Relaxed structures from a DFT study of interstitial O in MgO (Fm-3m)

They can include metastable forms, forms that only their symmetry keeps from distorting, and reference structures, such as a clean host or a free molecule. Many lattices were held, and may come from another functional. Learned potentials proposed many of the starting structures, and made any amorphous part.

A supercell with the defect (80 Mg and 81 O atoms, charge +1, net moment 1 μB), relaxed in HSE06:
161
Lattice="4.2038 8.4076 -8.4076 8.4076 8.4076 4.2038 8.4076 -8.4076 4.2038" pbc="T T T"
Mg 4.201 6.302 -6.303
O 6.303 6.302 -6.308
Mg 8.384 6.274 -6.307
Mg 6.277 8.382 -6.307
Mg 8.187 10.495 -6.298
O 8.409 2.102 -4.209
Mg 10.512 2.102 -4.207
O 2.106 4.204 -4.197
Mg 4.206 4.203 -4.202
O 6.306 4.205 -4.207
Mg 8.407 4.199 -4.207
O 10.506 4.198 -4.2
Mg 12.608 4.201 -4.204
O 4.208 6.301 -4.202
Mg 6.305 6.304 -4.203
O 8.41 6.306 -4.209
Mg 10.508 6.279 -4.186
O 6.305 8.407 -4.208
Mg 8.401 8.407 -4.199
O 10.503 8.428 -4.228
O 8.378 10.512 -4.176
O 10.505 12.641 -4.176
Mg 12.61 12.618 -4.199
Mg 10.494 10.524 -4.038
O 8.409 -0.001 -2.106
Mg 10.512 0 -2.1
O 12.607 -0.007 -2.103
O 2.109 2.101 -2.099
Mg 4.195 2.101 -2.117
O 6.31 2.099 -2.137
Mg 8.432 2.099 -2.127
O 10.516 2.103 -2.107
Mg 12.599 2.102 -2.107
O 14.653 2.1 -2.102
O 4.215 4.195 -2.093
Mg 6.309 4.216 -2.118
O 8.406 4.203 -2.102
Mg 10.509 4.204 -2.101
O 12.602 4.211 -2.102
Mg 14.68 4.234 -2.101
O 16.771 4.249 -2.095
O 6.31 6.303 -2.1
Mg 8.408 6.306 -2.102
O 10.505 6.308 -2.103
Mg 12.605 6.314 -2.105
O 14.697 6.32 -2.105
Mg 16.786 6.339 -2.1
Mg 6.306 8.407 -2.103
O 8.409 8.408 -2.102
Mg 10.505 8.395 -2.086
O 12.6 8.416 -2.112
Mg 14.704 8.412 -2.105
O 16.809 8.417 -2.103
Mg 8.383 10.512 -2.077
O 10.505 10.512 -2.066
Mg 12.621 10.511 -2.087
O 14.707 10.51 -2.105
Mg 16.815 10.51 -2.1
Mg 10.505 12.634 -2.075
O 12.608 12.608 -2.102
Mg 14.709 12.609 -2.102
O 16.808 12.603 -2.103
Mg 6.321 2.088 -0.165
Mg 6.309 -2.136 -0.028
O 8.41 -2.112 0
Mg 10.516 -2.105 0.003
O 2.105 0.003 0.005
Mg 4.205 -0.007 -0.005
O 6.309 -0.029 -0.028
Mg 8.422 -0.016 -0.006
O 10.519 -0.002 0.001
Mg 12.614 -0.007 0
Mg 2.078 2.102 -0.02
O 4.227 2.097 0.025
O 8.437 2.099 -0.027
Mg 10.541 2.1 -0.024
O 12.611 2.102 0
Mg 14.681 2.104 0.025
Mg 4.204 4.205 0.014
O 6.313 4.183 0.025
Mg 8.414 4.205 -0.004
O 10.51 4.205 0.005
Mg 12.609 4.21 0
O 14.704 4.206 -0.002
Mg 16.8 4.22 0.006
Mg 6.308 6.333 -0.018
O 8.405 6.305 0.005
Mg 10.511 6.307 0
O 12.607 6.311 -0.002
Mg 14.706 6.309 -0.003
O 16.813 6.315 0
Mg 18.914 6.34 0.028
Mg 8.408 8.412 0.003
O 10.509 8.406 0.003
Mg 12.609 8.408 -0.002
O 14.709 8.407 -0.007
Mg 16.814 8.412 -0.003
O 18.918 8.416 0.004
Mg 10.508 10.511 0.009
O 12.611 10.51 0
Mg 14.715 10.509 -0.009
O 6.741 1.665 1.873
Mg 6.305 -4.224 2.101
O 8.414 -4.213 2.103
Mg 10.518 -4.208 2.105
O 6.303 -2.165 2.1
Mg 8.437 -2.136 2.1
O 10.526 -2.117 2.105
Mg 12.618 -2.11 2.105
Mg 6.29 -0.222 2.093
O 4.215 0.011 2.102
O 8.452 -0.046 2.095
Mg 10.543 -0.03 2.101
O 12.621 -0.007 2.102
Mg 8.627 2.116 2.094
O 10.569 2.104 2.102
Mg 12.624 2.101 2.108
O 14.706 2.101 2.107
O 8.396 4.193 2.102
Mg 10.538 4.228 2.102
O 12.616 4.21 2.103
Mg 14.711 4.204 2.1
O 16.813 4.205 2.106
Mg 6.321 4.426 2.111
Mg 8.432 6.337 2.103
O 10.512 6.309 2.104
Mg 12.614 6.309 2.1
O 14.713 6.3 2.093
Mg 16.815 6.306 2.102
O 18.917 6.312 2.111
O 6.309 6.369 2.104
O 8.415 8.416 2.104
Mg 10.514 8.411 2.102
O 12.615 8.411 2.102
Mg 14.717 8.385 2.076
O 5.87 2.539 2.33
Mg 8.406 -8.403 4.204
O 8.404 -6.306 4.199
O 10.509 -4.209 4.207
O 8.401 -2.104 4.201
Mg 10.509 -2.102 4.204
O 12.619 -2.1 4.207
Mg 8.407 -0.002 4.191
O 10.51 0.005 4.2
Mg 12.615 0.003 4.204
O 14.716 0.006 4.2
O 8.384 2.107 4.179
Mg 10.533 2.102 4.223
O 12.615 2.102 4.209
Mg 14.71 2.102 4.207
O 16.814 2.102 4.209
O 10.506 4.2 4.199
Mg 12.613 4.199 4.205
O 14.713 4.196 4.2
Mg 16.817 4.199 4.207
O 8.407 6.309 4.2
Mg 10.509 6.306 4.204
O 12.612 6.303 4.208
Mg 14.714 0.02 6.306
O 14.713 2.102 6.306
Mg 16.815 2.102 6.304
